Relaxed surfaces of BaNbCN (P4/nmm)

Miller indices refer to the conventional cell with roughly a = 4.1 Å, c = 7.8 Å. A slab's termination, or an adsorbate's site, needn't be the most stable one. Unless it was free, the lattice is the bulk crystal's, which may come from another functional.

A (001) slab (4 Ba, 4 C, 4 N and 4 Nb atoms), relaxed in r2SCAN:
16
Lattice="4.1539 0 0 0 4.1539 0 0 0 29.3711" pbc="T T F"
Ba 3.115 3.115 7.889
N 1.038 1.038 8.093
Nb 1.038 1.038 9.962
C 3.115 1.038 10.622
C 1.038 3.115 10.622
Nb 3.115 3.115 11.281
N 3.115 3.115 13.168
Ba 1.038 1.038 13.342
Ba 3.115 3.115 16.029
N 1.038 1.038 16.203
Nb 1.038 1.038 18.09
C 3.115 1.038 18.749
C 1.038 3.115 18.749
Nb 3.115 3.115 19.409
N 3.115 3.115 21.278
Ba 1.038 1.038 21.482

A (001) slab with Ba4N2 beyond the crystal's formula (8 Ba, 4 C, 6 N and 4 Nb atoms), relaxed in r2SCAN:
22
Lattice="4.1539 0 0 0 8.3078 0 0 0 26.9616" pbc="T T F"
Ba 1.038 2.762 8.027
Ba 1.038 7.626 8.026
N 3.115 1.042 8.202
Ba 3.115 1.043 10.843
Ba 3.115 5.187 10.788
N 1.038 3.152 10.929
N 1.038 7.232 10.919
Nb 1.038 3.125 12.82
Nb 1.038 7.259 12.81
C 1.038 1.033 13.474
C 3.115 3.121 13.488
C 1.038 5.198 13.483
C 3.115 7.264 13.479
Nb 3.115 1.029 14.142
Nb 3.115 5.202 14.151
N 3.115 1.002 16.033
N 3.115 5.23 16.042
Ba 1.038 3.111 16.119
Ba 1.038 7.275 16.174
N 1.038 3.112 18.759
Ba 3.115 1.392 18.934
Ba 3.115 4.836 18.936

A (001) slab with Ba2N2Nb2 beyond the crystal's formula (8 Ba, 6 C, 8 N and 8 Nb atoms), relaxed in r2SCAN:
30
Lattice="5.8745 0 0 0 5.8745 0 0 0 29.3711" pbc="T T F"
Ba 4.41 0.004 7.8
Ba 1.465 2.933 7.8
N 4.393 2.95 8.082
N 1.482 5.862 8.082
Nb 1.429 0.04 9.943
Nb 4.445 2.897 9.943
C 0 1.469 10.611
C 2.937 1.469 10.603
C 0 4.406 10.602
Nb 4.462 0.055 11.26
Nb 1.413 2.882 11.26
N 1.474 2.945 13.149
N 4.4 5.867 13.149
Ba 1.465 0.003 13.351
Ba 4.409 2.934 13.351
Ba 4.403 0.003 16.02
Ba 1.472 2.934 16.02
N 4.411 2.945 16.222
N 1.463 5.867 16.222
Nb 1.524 0.055 18.111
Nb 4.35 2.882 18.111
C 0 1.469 18.768
C 2.937 1.469 18.76
C 2.937 4.406 18.769
Nb 4.366 0.04 19.428
Nb 1.508 2.897 19.428
N 1.455 2.95 21.289
N 4.419 5.862 21.289
Ba 1.473 0.004 21.571
Ba 4.402 2.933 21.571

A (001) slab with Ba2 beyond the crystal's formula (4 Ba, 2 C, 2 N and 2 Nb atoms), relaxed in r2SCAN:
10
Lattice="4.1539 0 0 0 4.1539 0 0 0 26.6056" pbc="T T F"
Ba 1.038 1.038 8.012
N 1.038 1.038 10.739
Ba 3.115 3.115 10.66
Nb 1.038 1.038 12.651
C 3.115 1.038 13.303
C 1.038 3.115 13.303
Nb 3.115 3.115 13.955
Ba 1.038 1.038 15.945
N 3.115 3.115 15.866
Ba 3.115 3.115 18.593
